Relaxed surfaces of InSe (R-3m)

Miller indices refer to the conventional cell with roughly a = 4.0 Å, c = 28.4 Å. A slab's termination, or an adsorbate's site, needn't be the most stable one. Unless it was free, the lattice is the bulk crystal's, which may come from another functional.

A (0001) slab (4 In and 4 Se atoms), relaxed in r2SCAN:
8
Lattice="4.0424 0 0 -2.0212 3.5008 0 0 0 29.2075" pbc="T T F"
Se 0 0 7.17
In 2.021 1.167 8.431
In 2.021 1.167 11.227
Se 0 2.334 12.488
Se 0 2.334 16.72
In 0 0 17.981
In 0 0 20.776
Se 2.021 1.167 22.038
